Relaxed structures from a DFT study of a regular Si-Si bond near the interface of SiO2 on Si0.5Ge0.5(001) strained to Si

They can include metastable forms and reference structures, such as a clean host or a free molecule. Learned potentials proposed many of the starting structures, and made any amorphous part.

A reaction's end (Ge44H8O70Si89), relaxed in r2SCAN:
211
Lattice="10.8886 0 0 0 10.8886 0 0.5626 0.159 30.5215" pbc="T T T"
O 2.865 8.151 0.133
O 8.38 2.66 0.25
Si 4.397 4.137 0.635
Si 1.693 7.076 0.587
Si 3.937 9.312 0.624
Si 1.319 1.232 0.707
Si 9.14 9.094 0.746
Si 7.285 1.534 0.761
Si 9.45 3.773 0.84
Si 7.502 7.341 0.757
Si 2.8 5.387 1.869
Ge 5.622 8.222 1.94
Ge 5.724 2.792 2.049
Si 8.315 5.488 1.993
Ge 0.141 8.224 1.962
Si 2.814 10.871 2.001
Si 8.281 10.813 2.115
Ge 0.108 2.625 2.176
Ge 4.207 6.758 3.304
Ge 4.22 1.382 3.358
Si 1.534 4.076 3.395
Ge 9.715 6.785 3.426
Si 1.492 9.547 3.428
Si 7.024 4.154 3.471
Si 6.881 9.546 3.481
Ge 9.621 1.257 3.558
Si 2.88 8.17 4.74
Si 2.892 2.76 4.787
Ge 5.559 5.43 4.829
Si 8.309 8.187 4.791
Si 8.325 2.759 4.853
Ge 0.174 5.391 4.85
Ge 0.149 10.804 4.928
Ge 5.535 10.893 4.868
Ge 1.552 1.379 6.223
Ge 6.966 1.39 6.245
Si 4.198 4.08 6.235
Ge 1.572 6.813 6.212
Ge 6.977 6.821 6.22
Si 4.159 9.506 6.215
Si 9.667 4.063 6.256
Si 9.614 9.48 6.27
Si 2.873 5.421 7.64
Si 8.305 5.405 7.616
Ge 0.153 8.166 7.639
Ge 5.582 8.211 7.631
Si 2.845 10.851 7.623
Si 8.294 10.864 7.641
Ge 0.165 2.741 7.664
Ge 5.589 2.77 7.654
Ge 4.184 1.355 9.012
Ge 9.653 6.764 9.028
Si 1.517 9.527 9.041
Ge 9.639 1.347 9.062
Si 1.551 4.082 9.053
Si 6.989 4.094 9.056
Ge 4.209 6.807 9.057
Si 6.953 9.548 9.05
Si 2.893 2.746 10.443
Si 2.86 8.209 10.448
Si 8.306 8.17 10.39
Ge 5.556 10.892 10.446
Si 8.31 2.755 10.468
Ge 5.609 5.418 10.467
Ge 11.038 5.384 10.453
Ge 11.036 10.845 10.47
Ge 1.545 6.783 11.845
Si 9.61 9.482 11.805
Ge 1.568 1.361 11.852
Ge 6.917 1.407 11.87
Si 4.227 4.074 11.864
Si 9.667 4.068 11.882
Ge 7.011 6.816 11.863
Si 4.174 9.572 11.854
Ge 10.968 8.124 13.209
Ge 5.588 8.243 13.196
Si 8.235 10.807 13.154
Ge 11.077 2.733 13.262
Si 2.916 5.415 13.252
Si 8.345 5.42 13.283
Si 2.873 10.894 13.321
Ge 5.565 2.8 13.372
Ge 9.608 1.252 14.491
Ge 4.272 6.85 14.627
Si 1.469 9.45 14.557
Si 6.938 9.536 14.644
Si 1.6 4.079 14.655
Si 7.021 4.157 14.742
Ge 4.184 1.395 14.825
Ge 9.649 6.782 14.754
Si 10.935 10.727 15.853
Si 8.38 2.665 15.954
Si 2.818 8.18 15.971
Ge 11.136 5.394 16.091
Ge 5.819 5.715 16.13
Si 8.265 8.23 16.072
Ge 5.65 10.874 16.143
Si 3.028 2.995 16.223
O 1.062 0.901 16.576
Si 10.074 3.622 17.242
Si 4.008 9.626 17.34
Si 9.433 9.755 17.349
Si 7.32 1.169 17.402
Si 4.232 4.606 17.366
Si 1.834 6.593 17.395
Si 0.797 2.017 17.72
O 2.294 2.661 17.712
Ge 6.935 7.206 17.78
O 3.069 5.644 17.916
H 3.11 10.676 17.875
O 8.421 10.938 17.906
H 9.63 4.014 18.592
O 6.805 2.014 18.702
O 5.002 3.975 18.655
O 1.116 7.209 18.733
O 9.994 8.961 18.677
Si 5.329 8.583 18.919
O 11.225 1.218 19.056
Si 6.315 3.394 19.39
O 7.531 4.476 19.439
Si 10.622 7.67 19.432
O 9.592 6.414 19.472
Si 8.001 6.031 19.657
O 5.936 9.872 19.757
O 4.862 7.496 20.07
H 2.331 8.67 20.236
O 2.908 9.439 20.179
H 2.381 10.177 20.511
Si 10.899 1.284 20.633
O 5.847 3.057 20.885
O 11.05 8.174 20.919
O 9.313 1.227 20.989
O 0.66 2.644 21.173
O 4.589 0.763 21.348
O 7.761 6.329 21.251
Si 5.626 10.412 21.258
O 0.664 10.815 21.276
O 3.254 2.979 21.52
Si 4.624 7.668 21.67
Si 4.704 2.33 21.757
O 7.008 10.996 21.846
O 1.603 4.997 21.902
Si 10.877 9.46 21.89
O 3.087 7.268 22.006
Si 8.568 0.298 22.104
Si 1.782 3.377 22.069
O 5.064 9.164 22.131
O 9.294 9.733 22.086
O 5.537 6.63 22.508
Si 7.043 6.091 22.691
Si 2.357 6.086 22.832
O 7.03 4.527 23.139
O 5.204 2.537 23.286
O 0.722 9.181 23.288
O 8.767 0.965 23.554
O 1.508 2.854 23.571
O 3.475 5.232 23.629
O 1.366 6.725 23.928
O 7.746 6.946 23.877
Si 6.224 3.495 24.107
H 1.981 3.242 24.315
Si 0.671 8.077 24.466
O 10.043 7.728 24.814
Si 8.111 1.199 25.007
O 7.215 2.545 24.959
O 5.373 4.378 25.167
Si 3.94 5.111 25.162
Si 8.597 7.198 25.228
O 7.215 10.784 25.417
O 2.779 4.184 25.823
O 4.045 6.569 25.836
O 1.398 8.657 25.767
O 9.339 1.43 26.031
O 8.728 5.79 26.035
O 7.957 8.343 26.188
O 5.442 8.83 26.206
Si 6.892 9.544 26.42
H 2.858 10.622 26.401
O 0.782 2.673 26.667
Si 4.556 7.662 26.918
Si 2.168 9.449 26.947
Si 2.059 3.551 27.124
Si 10.178 2.225 27.154
O 9.382 3.599 27.505
Si 8.987 5.176 27.511
O 3.264 8.4 27.562
O 3.143 2.607 27.857
O 5.301 4.162 27.923
O 6.929 10.17 27.921
O 5.434 6.843 28.017
O 1.647 4.772 28.088
O 1.103 9.945 28.064
O 5.413 1.458 28.249
O 10.205 6.028 28.196
O 10.369 1.179 28.383
O 7.622 5.345 28.354
Si 4.596 2.824 28.527
Si 6.035 5.454 28.602
Si 6.178 0.231 28.995
Si 0.603 5.529 29.058
Si 11.032 10.755 29.082
O 9.918 9.739 29.689
O 1.42 6.723 29.779
H 7.762 7.273 29.848
O 5.108 10.216 29.814
O 7.264 0.909 29.974
O 4.452 3.122 30.115
O 10.93 4.463 30.123
H 2.446 2.289 30.224
O 5.754 5.391 30.205
O 0.963 0.318 30.396

A reaction's end (Ge44H8O70Si89), relaxed in r2SCAN:
211
Lattice="10.8886 0 0 0 10.8886 0 0.5626 0.159 30.5215" pbc="T T T"
O 2.881 8.165 0.129
O 8.395 2.673 0.249
Si 4.417 4.147 0.622
Si 1.71 7.089 0.581
Si 3.956 9.324 0.62
Si 1.334 1.25 0.699
Si 9.16 9.103 0.75
Si 7.303 1.542 0.758
Si 9.457 3.789 0.846
Si 7.517 7.354 0.761
Si 2.82 5.399 1.861
Ge 5.639 8.239 1.944
Ge 5.742 2.805 2.043
Si 8.327 5.504 2.001
Ge 0.161 8.235 1.964
Si 2.833 10.889 1.991
Si 8.301 10.827 2.115
Ge 0.124 2.642 2.173
Ge 4.221 6.774 3.302
Ge 4.236 1.399 3.355
Si 1.552 4.095 3.392
Ge 9.732 6.801 3.43
Si 1.514 9.566 3.421
Si 7.036 4.168 3.473
Si 6.899 9.565 3.484
Ge 9.638 1.278 3.557
Si 2.899 8.192 4.74
Si 2.91 2.78 4.786
Ge 5.575 5.449 4.828
Si 8.33 8.208 4.796
Ge 5.553 0.025 4.87
Si 8.342 2.78 4.857
Ge 0.193 5.411 4.853
Ge 0.173 10.826 4.918
Ge 1.571 1.399 6.221
Ge 6.983 1.413 6.25
Si 4.214 4.103 6.234
Ge 1.589 6.838 6.214
Ge 6.995 6.839 6.219
Si 4.178 9.526 6.22
Si 9.684 4.085 6.261
Si 9.642 9.509 6.265
Si 2.894 5.447 7.64
Si 8.321 5.432 7.623
Ge 0.175 8.201 7.641
Ge 5.606 8.232 7.634
Si 2.862 10.874 7.627
Si 8.325 10.89 7.638
Ge 0.185 2.761 7.664
Ge 5.606 2.798 7.657
Ge 4.2 1.384 9.013
Si 1.568 4.109 9.048
Ge 9.665 6.808 9.025
Si 6.993 9.568 9.042
Ge 9.659 1.375 9.072
Si 7.003 4.121 9.065
Ge 4.23 6.831 9.061
Si 1.538 9.555 9.056
Si 2.907 2.777 10.444
Ge 11.053 5.426 10.431
Si 8.326 8.2 10.416
Ge 5.604 10.923 10.416
Si 8.33 2.788 10.477
Ge 5.624 5.445 10.484
Si 2.891 8.236 10.457
Ge 11.046 10.868 10.488
Ge 1.561 6.803 11.837
Si 9.625 9.511 11.845
Si 4.246 9.604 11.828
Ge 1.579 1.401 11.854
Ge 6.942 1.421 11.873
Si 4.24 4.096 11.879
Si 9.679 4.134 11.867
Ge 7.024 6.841 11.889
Ge 11.082 2.81 13.233
Ge 11.017 8.153 13.222
Ge 5.615 8.275 13.232
Si 8.252 10.853 13.197
Si 2.924 5.444 13.262
Si 8.356 5.45 13.319
Si 2.961 10.942 13.261
Ge 5.594 2.819 13.374
Ge 9.615 1.375 14.474
Si 1.591 9.509 14.468
Ge 4.266 6.883 14.646
Si 1.599 4.109 14.659
Si 6.952 9.571 14.701
Ge 4.2 1.434 14.829
Si 7.019 4.168 14.777
Ge 9.679 6.817 14.777
H 9.845 9.667 15.33
Si 10.946 10.716 15.638
Si 8.362 2.665 16.006
Si 2.782 8.199 15.978
Ge 11.113 5.385 16.108
Ge 5.766 5.696 16.145
Si 8.278 8.236 16.136
Si 3.013 3.015 16.223
Ge 5.606 10.881 16.182
O 0.987 0.988 16.431
Si 10.051 3.628 17.293
O 10.76 9.967 17.334
Si 7.272 1.151 17.443
Si 4.152 4.649 17.405
Si 1.742 6.642 17.415
Si 3.992 9.582 17.384
Si 0.781 2.015 17.661
O 2.286 2.629 17.706
Ge 6.943 7.105 17.793
Si 9.174 9.541 17.764
O 2.984 5.696 17.954
H 0.334 10.471 18.041
O 8.358 10.925 18.033
H 3.095 10.542 18.096
O 6.685 1.994 18.711
O 4.926 4.014 18.697
H 9.639 3.993 18.656
O 0.928 7.319 18.677
Si 5.344 8.488 18.907
O 0.393 1.098 18.986
O 9.534 8.768 19.155
Si 6.23 3.382 19.406
O 7.492 4.402 19.458
O 9.604 6.192 19.603
Si 10.517 7.533 19.619
Si 7.98 5.939 19.694
O 5.948 9.78 19.752
O 4.74 7.475 20.06
Si 10.967 1.131 20.589
O 9.377 1.069 20.949
O 5.801 3.066 20.914
O 0.699 2.505 21.13
O 11.058 7.985 21.078
O 0.733 10.647 21.183
O 4.675 0.719 21.33
O 7.688 6.299 21.264
Si 5.665 10.337 21.252
O 3.245 2.875 21.59
Si 4.549 7.612 21.667
Si 4.713 2.271 21.792
O 7.081 10.809 21.847
O 1.582 4.902 21.888
Si 10.975 9.358 21.944
O 3.017 7.22 22.004
Si 8.631 0.202 22.119
Si 1.757 3.281 22.073
O 4.949 9.133 22.081
O 9.41 9.676 22.228
O 5.481 6.605 22.511
Si 6.987 6.065 22.709
Si 2.312 6.013 22.819
O 6.994 4.502 23.151
O 5.235 2.455 23.315
O 0.857 9.138 23.34
O 8.746 0.996 23.515
O 1.421 2.79 23.573
O 3.456 5.184 23.609
O 1.324 6.626 23.935
O 7.671 6.929 23.897
Si 6.218 3.458 24.13
H 1.863 3.199 24.324
Si 0.671 8 24.477
O 10.006 7.715 24.705
Si 8.133 1.198 24.992
O 7.232 2.543 24.991
Si 3.926 5.1 25.144
O 5.343 4.337 25.169
Si 8.585 7.187 25.207
O 7.253 10.773 25.403
O 2.755 4.206 25.826
O 4.067 6.57 25.791
O 1.329 8.496 25.849
O 9.379 1.425 25.997
O 8.75 5.784 26.016
O 7.985 8.336 26.188
O 5.471 8.826 26.186
H 2.783 10.529 26.271
Si 6.92 9.539 26.413
O 0.802 2.67 26.677
Si 4.58 7.653 26.887
Si 2.146 9.384 26.929
Si 10.194 2.216 27.141
Si 2.076 3.55 27.135
O 9.393 3.59 27.488
Si 9.013 5.171 27.493
O 3.293 8.39 27.542
O 3.179 2.604 27.836
O 5.343 4.153 27.913
O 6.953 10.169 27.912
O 5.457 6.83 27.982
O 1.68 4.754 28.125
O 1.133 9.939 28.066
O 5.441 1.455 28.244
O 10.24 6.019 28.163
O 7.654 5.355 28.345
O 10.375 1.163 28.365
Si 4.627 2.823 28.518
Si 6.065 5.453 28.587
Si 6.206 0.23 28.99
Si 0.622 5.536 29.058
Si 11.053 10.753 29.076
O 9.943 9.737 29.69
O 1.433 6.741 29.771
O 5.136 10.215 29.809
H 7.779 7.285 29.852
O 7.291 0.911 29.969
O 4.473 3.129 30.103
O 10.928 4.492 30.13
H 2.458 2.312 30.218
O 5.774 5.399 30.189
O 0.982 0.336 30.383

A reaction's end (Ge44H8O70Si89), relaxed in HSE06:
211
Lattice="10.8886 0 0 0 10.8886 0 0.5626 0.159 30.5215" pbc="T T T"
O 2.874 8.143 0.152
O 8.378 2.661 0.272
Si 4.404 4.146 0.638
Si 1.703 7.07 0.6
Si 3.943 9.305 0.64
Si 1.327 1.213 0.712
Si 7.285 1.532 0.772
Si 7.515 7.337 0.779
Si 9.15 9.095 0.757
Si 9.449 3.77 0.857
Si 2.812 5.39 1.882
Si 8.318 5.483 2.013
Ge 0.146 8.219 1.972
Ge 5.63 8.216 1.953
Si 2.81 10.854 2.015
Ge 5.72 2.788 2.054
Si 8.283 10.81 2.122
Ge 0.117 2.616 2.178
Ge 4.212 6.757 3.317
Ge 4.216 1.376 3.362
Si 1.542 4.072 3.397
Ge 9.718 6.782 3.437
Si 1.494 9.537 3.443
Si 7.022 4.149 3.48
Si 6.886 9.544 3.488
Ge 9.625 1.254 3.563
Si 2.893 2.757 4.792
Ge 5.56 5.425 4.838
Si 2.883 8.165 4.75
Si 8.311 8.186 4.796
Si 8.326 2.757 4.856
Ge 0.18 5.385 4.853
Ge 0.148 10.798 4.934
Ge 5.535 10.89 4.87
Ge 1.553 1.376 6.226
Ge 6.968 1.386 6.247
Si 4.196 4.076 6.24
Ge 1.575 6.805 6.217
Ge 6.98 6.818 6.224
Si 4.16 9.504 6.219
Si 9.668 4.059 6.256
Si 9.612 9.477 6.276
Si 2.875 5.414 7.644
Si 8.307 5.4 7.615
Ge 0.153 8.162 7.638
Ge 5.582 8.209 7.632
Si 2.846 10.846 7.624
Si 8.293 10.859 7.643
Ge 0.163 2.738 7.664
Ge 5.59 2.767 7.654
Ge 4.184 1.353 9.011
Ge 9.652 6.761 9.027
Si 1.517 9.523 9.038
Ge 9.637 1.345 9.062
Si 1.551 4.077 9.053
Si 6.99 4.091 9.053
Ge 4.208 6.805 9.058
Si 6.953 9.545 9.051
Si 2.892 2.743 10.439
Si 2.856 8.208 10.445
Si 8.304 8.167 10.386
Ge 5.556 10.889 10.444
Si 8.307 2.753 10.465
Ge 5.61 5.414 10.463
Ge 11.037 5.382 10.451
Ge 11.035 10.841 10.464
Ge 1.567 1.356 11.845
Ge 1.543 6.781 11.843
Si 9.607 9.479 11.799
Si 4.167 9.572 11.848
Ge 6.915 1.405 11.87
Si 4.224 4.07 11.856
Si 9.662 4.067 11.874
Ge 7.009 6.814 11.858
Si 8.234 10.8 13.147
Ge 11.072 2.73 13.248
Si 2.916 5.411 13.243
Ge 10.964 8.125 13.206
Ge 5.581 8.24 13.185
Si 8.341 5.416 13.274
Si 2.87 10.889 13.315
Ge 5.558 2.797 13.367
Ge 9.609 1.249 14.48
Si 1.597 4.074 14.637
Ge 4.266 6.847 14.619
Si 1.468 9.451 14.555
Si 6.931 9.533 14.632
Si 7.016 4.157 14.73
Ge 9.64 6.781 14.744
Ge 4.176 1.39 14.82
Si 10.93 10.723 15.847
Si 8.373 2.662 15.932
Si 2.815 8.176 15.966
Ge 11.133 5.391 16.065
Ge 5.816 5.717 16.119
Si 8.247 8.223 16.059
Ge 5.646 10.867 16.133
Si 3.013 2.992 16.209
O 1.047 0.88 16.601
Si 10.065 3.623 17.212
Si 4.222 4.601 17.347
Si 4.008 9.618 17.336
Si 9.417 9.748 17.324
Si 7.317 1.169 17.384
Si 1.827 6.585 17.38
Si 0.782 2.022 17.713
O 2.277 2.664 17.692
Ge 6.925 7.202 17.777
O 3.061 5.639 17.896
H 3.112 10.672 17.862
O 8.417 10.937 17.88
O 5 3.968 18.628
H 9.613 4.03 18.554
O 9.981 8.944 18.641
O 6.804 2.019 18.677
O 1.097 7.196 18.71
Si 5.325 8.584 18.922
O 11.206 1.266 19.067
Si 6.307 3.392 19.37
O 7.522 4.474 19.427
Si 10.61 7.667 19.41
O 9.581 6.413 19.468
Si 7.995 6.024 19.654
O 5.929 9.874 19.754
O 4.874 7.499 20.077
O 2.895 9.439 20.145
H 2.327 8.669 20.229
H 2.381 10.176 20.488
Si 10.891 1.303 20.642
O 5.831 3.057 20.861
O 11.04 8.19 20.888
O 9.309 1.246 21.009
O 0.656 2.651 21.2
O 7.76 6.311 21.248
O 4.587 0.767 21.34
Si 5.623 10.418 21.251
O 0.655 10.823 21.258
O 3.248 2.977 21.527
Si 4.7 2.332 21.746
Si 4.635 7.674 21.675
O 7.005 10.999 21.835
O 1.609 4.999 21.922
Si 10.866 9.468 21.864
O 3.103 7.264 22.005
Si 8.561 0.3 22.103
Si 1.784 3.38 22.087
O 5.055 9.176 22.126
O 9.286 9.739 22.06
O 5.56 6.659 22.522
Si 7.057 6.096 22.695
Si 2.364 6.095 22.839
O 7.018 4.536 23.151
O 5.211 2.537 23.268
O 0.704 9.186 23.262
O 8.756 0.939 23.563
O 1.519 2.856 23.586
O 3.477 5.248 23.643
O 1.371 6.749 23.921
O 7.789 6.938 23.87
Si 6.217 3.491 24.103
H 1.973 3.257 24.331
Si 0.678 8.102 24.455
O 10.063 7.749 24.84
O 7.211 2.541 24.944
Si 8.106 1.198 25.011
O 5.354 4.349 25.17
Si 3.938 5.108 25.172
Si 8.615 7.208 25.232
O 7.211 10.794 25.442
O 1.426 8.708 25.729
O 2.764 4.199 25.831
O 4.066 6.559 25.848
O 9.338 1.447 26.024
O 8.75 5.808 26.045
O 7.955 8.352 26.177
O 5.445 8.826 26.225
Si 6.891 9.547 26.433
H 2.881 10.643 26.44
O 0.786 2.67 26.68
Si 4.557 7.657 26.929
Si 2.176 9.461 26.944
Si 2.058 3.553 27.132
Si 10.178 2.227 27.153
O 9.39 3.605 27.504
Si 8.999 5.183 27.516
O 3.256 8.392 27.552
O 3.155 2.619 27.854
O 5.325 4.157 27.934
O 6.92 10.169 27.935
O 5.428 6.837 28.032
O 1.642 4.759 28.107
O 1.092 9.935 28.051
O 10.214 6.025 28.21
O 5.409 1.459 28.278
O 7.63 5.358 28.349
O 10.363 1.167 28.37
Si 4.602 2.831 28.537
Si 6.046 5.454 28.609
Si 6.177 0.23 29.013
Si 0.606 5.523 29.075
Si 11.032 10.75 29.075
O 9.928 9.738 29.701
O 1.433 6.707 29.798
O 5.115 10.217 29.84
H 7.782 7.258 29.872
O 7.266 0.908 29.986
O 4.439 3.147 30.116
O 10.922 4.471 30.144
H 2.494 2.264 30.249
O 5.772 5.388 30.211
O 0.974 0.323 30.375

A reaction's end (Ge44H8O70Si89), relaxed in HSE06:
211
Lattice="10.8886 0 0 0 10.8886 0 0.5626 0.159 30.5215" pbc="T T T"
O 2.893 8.158 0.148
O 8.396 2.674 0.271
Si 4.427 4.159 0.626
Si 1.723 7.083 0.596
Si 3.964 9.317 0.638
Si 1.344 1.232 0.707
Si 7.305 1.542 0.768
Si 7.534 7.351 0.784
Si 9.172 9.106 0.761
Si 9.461 3.786 0.863
Si 2.835 5.405 1.876
Ge 5.741 2.803 2.049
Si 8.334 5.5 2.021
Ge 0.169 8.231 1.974
Ge 5.65 8.233 1.957
Si 2.831 10.873 2.008
Si 8.305 10.826 2.123
Ge 0.136 2.634 2.177
Ge 4.23 6.775 3.318
Ge 4.236 1.395 3.361
Si 1.563 4.091 3.397
Ge 9.739 6.8 3.442
Si 1.519 9.556 3.439
Si 7.038 4.165 3.482
Si 6.907 9.563 3.493
Ge 9.643 1.276 3.563
Si 2.915 2.779 4.793
Ge 5.58 5.446 4.838
Si 2.906 8.188 4.753
Si 8.336 8.208 4.802
Si 8.347 2.779 4.861
Ge 0.203 5.405 4.858
Ge 0.175 10.822 4.927
Ge 5.557 10.913 4.874
Ge 1.576 1.397 6.226
Si 4.217 4.101 6.241
Ge 1.597 6.832 6.222
Ge 7.002 6.838 6.226
Si 4.183 9.526 6.226
Ge 6.989 1.41 6.253
Si 9.688 4.083 6.264
Si 9.644 9.507 6.272
Si 2.9 5.442 7.647
Si 8.328 5.429 7.625
Ge 0.18 8.198 7.643
Ge 5.611 8.232 7.637
Si 2.867 10.871 7.63
Si 8.329 10.888 7.642
Ge 0.188 2.76 7.667
Ge 5.612 2.797 7.659
Ge 4.204 1.384 9.014
Ge 9.67 6.807 9.028
Si 6.998 9.567 9.045
Ge 9.662 1.375 9.075
Si 1.573 4.107 9.051
Si 7.01 4.119 9.065
Ge 4.234 6.831 9.065
Si 1.543 9.552 9.056
Si 2.911 2.776 10.444
Ge 11.059 5.427 10.433
Si 8.33 8.2 10.415
Ge 5.608 10.922 10.417
Si 8.332 2.787 10.478
Ge 5.63 5.443 10.481
Si 2.892 8.237 10.458
Ge 11.051 10.866 10.484
Ge 1.564 6.806 11.842
Si 9.628 9.511 11.841
Si 4.246 9.605 11.825
Ge 1.583 1.397 11.851
Ge 6.945 1.421 11.876
Si 4.243 4.096 11.874
Si 9.68 4.135 11.863
Ge 7.028 6.84 11.887
Ge 11.085 2.809 13.224
Ge 11.019 8.163 13.225
Ge 5.616 8.276 13.224
Si 8.258 10.848 13.194
Si 2.932 5.443 13.256
Si 8.36 5.449 13.313
Si 2.964 10.941 13.258
Ge 5.595 2.821 13.371
Ge 9.618 1.374 14.466
Si 1.595 9.516 14.474
Si 1.603 4.108 14.645
Ge 4.269 6.884 14.641
Si 6.954 9.57 14.693
Ge 4.199 1.435 14.824
Si 7.022 4.17 14.769
Ge 9.678 6.823 14.769
H 9.852 9.66 15.312
Si 10.945 10.721 15.638
Si 8.362 2.665 15.992
Si 2.788 8.198 15.974
Ge 11.117 5.387 16.084
Ge 5.771 5.7 16.139
Si 8.266 8.23 16.125
Si 3.006 3.015 16.215
Ge 5.605 10.878 16.171
O 0.982 0.999 16.427
Si 10.048 3.638 17.27
O 10.741 10 17.33
Si 7.268 1.154 17.429
Si 4.149 4.649 17.392
Si 1.742 6.637 17.401
Si 3.997 9.579 17.38
Si 0.777 2.029 17.651
O 2.28 2.637 17.695
Si 9.162 9.544 17.742
Ge 6.941 7.105 17.796
O 2.984 5.695 17.937
H 11.177 10.525 18.035
O 8.341 10.921 18.019
H 3.101 10.54 18.086
H 9.626 4.022 18.623
O 6.684 2.007 18.687
O 4.931 4.018 18.679
O 0.916 7.309 18.653
Si 5.343 8.493 18.912
O 0.379 1.12 18.978
O 9.523 8.753 19.119
Si 6.227 3.385 19.395
O 7.488 4.404 19.46
O 9.603 6.194 19.611
Si 10.513 7.535 19.598
Si 7.983 5.936 19.7
O 5.939 9.786 19.753
O 4.743 7.484 20.067
Si 10.963 1.152 20.583
O 5.786 3.06 20.895
O 9.378 1.093 20.959
O 11.063 8.013 21.043
O 0.701 2.524 21.118
O 0.73 10.67 21.168
O 4.67 0.718 21.332
O 7.691 6.289 21.268
Si 5.665 10.342 21.252
O 3.239 2.873 21.597
Si 4.559 7.621 21.672
Si 4.708 2.27 21.784
O 7.083 10.818 21.834
O 1.59 4.91 21.894
Si 10.974 9.376 21.917
O 3.03 7.223 22.008
Si 8.63 0.211 22.114
Si 1.754 3.29 22.071
O 4.954 9.141 22.084
O 9.411 9.688 22.199
O 5.497 6.624 22.518
Si 6.996 6.069 22.715
Si 2.314 6.025 22.822
O 6.981 4.509 23.159
O 5.236 2.457 23.301
O 0.851 9.154 23.313
O 8.74 0.979 23.521
O 1.406 2.795 23.564
O 3.449 5.202 23.623
O 1.315 6.649 23.919
O 7.695 6.921 23.899
Si 6.209 3.455 24.125
H 1.835 3.201 24.321
Si 0.673 8.027 24.459
O 10.012 7.749 24.71
Si 8.129 1.199 24.994
O 7.225 2.54 24.977
O 5.325 4.317 25.168
Si 3.92 5.098 25.153
Si 8.6 7.202 25.21
O 7.249 10.782 25.422
O 2.743 4.215 25.833
O 4.082 6.561 25.803
O 1.347 8.534 25.817
O 9.373 1.442 25.993
O 8.784 5.808 26.025
O 7.983 8.347 26.182
O 5.473 8.823 26.201
H 2.799 10.552 26.295
Si 6.917 9.545 26.423
O 0.806 2.665 26.683
Si 4.58 7.651 26.895
Si 2.15 9.396 26.924
Si 10.194 2.22 27.139
Si 2.074 3.552 27.14
O 9.405 3.6 27.485
Si 9.026 5.182 27.498
O 3.286 8.388 27.532
O 3.185 2.619 27.84
O 5.361 4.151 27.922
O 6.94 10.174 27.921
O 5.449 6.827 27.995
O 1.668 4.745 28.135
O 1.123 9.934 28.054
O 10.245 6.021 28.188
O 5.432 1.459 28.273
O 7.658 5.367 28.332
O 10.371 1.156 28.352
Si 4.628 2.833 28.529
Si 6.073 5.454 28.591
Si 6.204 0.233 29.008
Si 0.625 5.531 29.076
Si 11.054 10.752 29.069
O 9.953 9.74 29.703
O 1.451 6.721 29.792
O 5.145 10.218 29.835
H 7.802 7.268 29.876
O 7.293 0.913 29.98
O 4.461 3.157 30.106
H 2.508 2.288 30.247
O 10.926 4.496 30.151
O 5.794 5.399 30.192
O 0.993 0.345 30.363
